Relaxed surfaces of NiAl3Si2O10 (Pnn2)

Miller indices refer to the conventional cell with roughly a = 7.8 Å, b = 7.9 Å, c = 5.6 Å. A slab's termination, or an adsorbate's site, needn't be the most stable one. Unless it was free, the lattice is the bulk crystal's, which may come from another functional.

A (110) slab with H added as an adsorbate (12 Al, 1 H, 4 Ni, 40 O and 8 Si atoms, net moment 5 μB), relaxed in r2SCAN with the first 19 atoms held:
65
Lattice="5.5665 0 0 0 11.15 0 0 0 26.6206" pbc="T T F"
O 4.259 0.397 5.905
O 1.345 0.387 5.973
O 0 9.234 6.531
Si 5.565 10.87 6.519
Al 2.821 0.94 6.66
O 2.804 2.552 7.42
Al 5.552 8.38 8.021
O 0.005 0.119 8.202
O 2.772 0.1 8.248
O 5.488 6.622 8.553
O 2.784 6.695 8.84
O 4.11 8.963 8.847
O 1.397 9.004 8.893
Si 2.785 2.68 9.007
Ni 1.331 5.537 9.191
Al 4.185 5.564 9.349
Si 2.752 8.277 9.329
Ni 4.148 11.024 9.4
Al 1.4 11.099 9.38
O 2.795 4.329 9.372
O 5.531 4.347 9.48
O 1.452 1.995 9.743
O 4.097 2.091 9.807
Al 0.017 2.745 10.525
O 0.029 10.676 10.594
O 2.739 10.8 10.616
O 2.788 8.243 10.95
O 4.233 6.02 11.197
O 1.327 6.053 11.205
O 0.021 3.823 12.023
Si 0.016 5.436 11.951
O 0.044 1.563 12.118
Al 2.774 6.777 12.074
Al 2.79 9.749 12.055
Si 0.025 11.096 12.159
O 1.328 10.451 12.891
O 4.248 10.516 12.927
O 2.848 8.278 13.182
O 2.703 5.734 13.528
O 0.042 5.885 13.505
Al 0 2.628 13.624
O 4.099 3.383 14.347
O 1.459 3.432 14.406
O 2.829 1.089 14.735
O 5.497 1.088 14.651
Al 1.355 5.391 14.695
Ni 4.158 5.486 14.739
Si 2.772 8.29 14.792
Al 4.204 10.982 14.78
Ni 1.329 10.999 14.914
Si 2.803 2.691 15.09
O 1.418 7.556 15.261
O 2.828 9.842 15.284
O 4.072 7.518 15.354
O 5.451 9.897 15.61
O 0.049 5.243 15.959
O 2.694 5.412 16.043
Al 5.542 8.173 16.113
H 2.713 6.325 16.372
O 2.795 2.892 16.676
Al 2.777 4.372 17.593
Si 0.009 5.643 17.622
O 0.038 7.277 17.6
O 4.23 5.012 18.225
O 1.31 4.954 18.267

A (110) slab with H added as an adsorbate (12 Al, 1 H, 4 Ni, 40 O and 8 Si atoms, net moment 5 μB), relaxed in r2SCAN with the first 19 atoms held:
65
Lattice="5.5665 0 0 0 11.15 0 0 0 26.6206" pbc="T T F"
O 4.259 0.397 5.905
O 1.345 0.387 5.973
O 0 9.234 6.531
Si 5.565 10.87 6.519
Al 2.821 0.94 6.66
O 2.804 2.552 7.42
Al 5.552 8.38 8.021
O 0.005 0.119 8.202
O 2.772 0.1 8.248
O 5.488 6.622 8.553
O 2.784 6.695 8.84
O 4.11 8.963 8.847
O 1.397 9.004 8.893
Si 2.785 2.68 9.007
Ni 1.331 5.537 9.191
Al 4.185 5.564 9.349
Si 2.752 8.277 9.329
Ni 4.148 11.024 9.4
Al 1.4 11.099 9.38
O 2.794 4.329 9.374
O 5.532 4.344 9.458
O 1.452 1.995 9.742
O 4.098 2.087 9.81
Al 0.018 2.756 10.52
O 0.034 10.676 10.582
O 2.726 10.787 10.616
O 2.773 8.233 10.951
O 1.344 6.044 11.234
O 4.255 6.035 11.195
O 0.001 3.827 12.007
Si 0.023 5.44 11.976
Al 2.758 9.715 12.044
O 0.074 1.557 12.133
Al 2.802 6.785 12.084
Si 0.038 11.093 12.14
O 1.286 10.383 12.902
O 4.218 10.54 12.856
O 2.902 8.282 13.205
O 2.761 5.744 13.525
O 0.05 5.893 13.536
Al 5.539 2.634 13.632
O 4.07 3.399 14.286
O 1.391 3.478 14.378
Al 3.963 0.057 14.529
O 2.647 1.205 14.501
O 5.377 1.054 14.674
Al 1.427 5.434 14.745
Ni 4.172 5.514 14.74
Si 2.898 8.311 14.836
Ni 1.283 10.978 14.933
Si 2.748 2.765 15.033
O 1.532 7.59 15.305
O 4.239 7.584 15.33
O 2.976 9.903 15.254
O 0.046 5.3 15.944
O 2.794 5.262 15.898
O 0.16 9.792 16.182
Al 0.111 7.975 16.277
O 2.802 2.752 16.627
H 5.442 10.277 16.963
Al 2.845 4.328 17.439
Si 0.038 5.503 17.659
O 0.066 7.132 17.764
O 1.37 4.796 18.179
O 4.291 4.802 18.219

A (110) slab with H added as an adsorbate (12 Al, 1 H, 4 Ni, 40 O and 8 Si atoms, net moment 1 μB), relaxed in r2SCAN with the first 19 atoms held:
65
Lattice="5.5665 0 0 0 11.15 0 0 0 26.6206" pbc="T T F"
O 4.259 0.397 5.905
O 1.345 0.387 5.973
O 0 9.234 6.531
Si 5.565 10.87 6.519
Al 2.821 0.94 6.66
O 2.804 2.552 7.42
Al 5.552 8.38 8.021
O 0.005 0.119 8.202
O 2.772 0.1 8.248
O 5.488 6.622 8.553
O 2.784 6.695 8.84
O 4.11 8.963 8.847
O 1.397 9.004 8.893
Si 2.785 2.68 9.007
Ni 1.331 5.537 9.191
Al 4.185 5.564 9.349
Si 2.752 8.277 9.329
Ni 4.148 11.024 9.4
Al 1.4 11.099 9.38
O 2.793 4.325 9.377
O 5.529 4.34 9.445
O 1.452 1.99 9.747
O 4.095 2.083 9.805
Al 0.013 2.756 10.489
O 0.025 10.682 10.596
O 2.742 10.801 10.626
O 2.797 8.249 10.947
O 4.237 6.02 11.185
O 1.322 6.067 11.207
O 0.028 3.827 11.972
Si 0.015 5.448 11.955
Al 2.779 6.788 12.068
Al 2.785 9.745 12.075
O 0.02 1.544 12.174
Si 0.021 11.08 12.161
O 1.325 10.463 12.897
O 4.26 10.516 12.967
O 2.817 8.273 13.179
Al 5.558 2.724 13.543
O 2.713 5.728 13.498
O 0.017 5.845 13.517
O 4.082 3.349 14.284
O 1.444 3.341 14.366
Ni 4.132 5.484 14.719
O 2.862 1.042 14.77
O 5.458 1.168 14.814
Al 1.387 5.508 14.764
Si 2.77 8.203 14.805
Al 4.141 10.882 14.835
Ni 1.346 10.924 14.927
Si 2.798 2.673 15.076
O 1.383 7.49 15.214
O 4.119 7.48 15.263
O 2.82 9.739 15.32
H 5.454 1.624 15.671
O 5.418 9.879 15.652
O 5.562 5.216 15.917
O 2.754 5.269 15.876
Al 5.525 8.144 16.11
O 2.834 2.813 16.671
Al 2.813 4.417 17.448
Si 5.557 5.623 17.599
O 0.006 7.255 17.587
O 1.329 4.935 18.145
O 4.25 4.947 18.214

A (110) slab with H added as an adsorbate (12 Al, 1 H, 4 Ni, 40 O and 8 Si atoms, net moment 1.1 μB), relaxed in r2SCAN with the first 19 atoms held:
65
Lattice="5.5665 0 0 0 11.15 0 0 0 26.6206" pbc="T T F"
O 4.259 0.397 5.905
O 1.345 0.387 5.973
O 0 9.234 6.531
Si 5.565 10.87 6.519
Al 2.821 0.94 6.66
O 2.804 2.552 7.42
Al 5.552 8.38 8.021
O 0.005 0.119 8.202
O 2.772 0.1 8.248
O 5.488 6.622 8.553
O 2.784 6.695 8.84
O 4.11 8.963 8.847
O 1.397 9.004 8.893
Si 2.785 2.68 9.007
Ni 1.331 5.537 9.191
Al 4.185 5.564 9.349
Si 2.752 8.277 9.329
Ni 4.148 11.024 9.4
Al 1.4 11.099 9.38
O 2.794 4.329 9.377
O 5.529 4.348 9.486
O 1.452 1.996 9.742
O 4.096 2.089 9.806
Al 0.015 2.739 10.527
O 0.022 10.668 10.592
O 2.74 10.799 10.616
O 2.79 8.244 10.948
O 4.242 6.023 11.201
O 1.331 6.051 11.242
O 0.014 3.817 12.03
Si 0.014 5.426 11.965
O 0.037 1.556 12.097
Al 2.79 6.792 12.064
Al 2.784 9.747 12.059
Si 0.014 11.088 12.16
O 1.321 10.443 12.875
O 4.234 10.515 12.933
O 2.839 8.266 13.185
O 2.74 5.726 13.516
O 0.018 5.876 13.534
Al 5.559 2.589 13.62
O 4.109 3.392 14.341
O 1.438 3.375 14.4
O 5.457 1.088 14.626
Ni 4.148 5.506 14.729
Al 1.388 5.552 14.753
Si 2.793 8.259 14.805
Al 4.214 10.958 14.805
O 2.86 1.105 14.911
Ni 1.324 10.966 14.889
Si 2.799 2.722 15.008
O 1.419 7.5 15.234
O 4.108 7.484 15.312
O 2.85 9.796 15.297
O 5.432 9.884 15.663
O 2.751 5.211 15.87
O 0.013 5.264 15.955
Al 5.543 8.184 16.088
O 2.817 2.909 16.747
H 2.884 2.072 17.217
Al 2.803 4.647 17.515
Si 0.004 5.715 17.61
O 0.037 7.332 17.602
O 1.312 5.015 18.233
O 4.262 5.056 18.265

A (110) slab (12 Al, 4 Ni, 40 O and 8 Si atoms, net moment 4 μB), relaxed in r2SCAN with the first 19 atoms held:
64
Lattice="5.5665 0 0 0 11.15 0 0 0 26.6206" pbc="T T F"
O 4.259 0.397 5.905
O 1.345 0.387 5.973
O 0 9.234 6.531
Si 5.565 10.87 6.519
Al 2.821 0.94 6.66
O 2.804 2.552 7.42
Al 5.552 8.38 8.021
O 0.005 0.119 8.202
O 2.772 0.1 8.248
O 5.488 6.622 8.553
O 2.784 6.695 8.84
O 4.11 8.963 8.847
O 1.397 9.004 8.893
Si 2.785 2.68 9.007
Ni 1.331 5.537 9.191
Al 4.185 5.564 9.349
Si 2.752 8.277 9.329
Ni 4.148 11.024 9.4
Al 1.4 11.099 9.38
O 2.793 4.328 9.375
O 5.531 4.343 9.462
O 1.451 1.993 9.742
O 4.098 2.086 9.803
Al 0.015 2.75 10.516
O 0.029 10.669 10.598
O 2.736 10.802 10.62
O 2.795 8.247 10.947
O 4.24 6.024 11.19
O 1.323 6.061 11.217
O 0.024 3.824 12.005
Si 0.014 5.437 11.962
O 0.03 1.559 12.119
Al 2.78 6.786 12.066
Al 2.781 9.746 12.057
Si 0.016 11.096 12.16
O 1.323 10.468 12.907
O 4.241 10.512 12.931
O 2.81 8.285 13.178
O 2.735 5.732 13.502
O 0.027 5.866 13.524
Al 0.013 2.632 13.608
O 4.094 3.295 14.318
O 1.449 3.391 14.381
O 5.531 1.038 14.664
O 2.791 1.055 14.744
Al 1.399 5.436 14.743
Ni 4.147 5.51 14.723
Si 2.757 8.256 14.795
Al 4.185 10.968 14.772
Ni 1.331 10.996 14.933
Si 2.783 2.703 15.115
O 1.398 7.53 15.223
O 4.11 7.569 15.288
O 2.785 9.839 15.284
O 5.489 9.909 15.567
O 0.006 5.265 15.921
O 2.771 5.283 15.875
Al 5.557 8.151 16.104
O 2.804 2.829 16.702
Al 2.822 4.441 17.462
Si 0.001 5.661 17.605
O 0.012 7.298 17.594
O 1.344 4.988 18.151
O 4.258 4.99 18.216
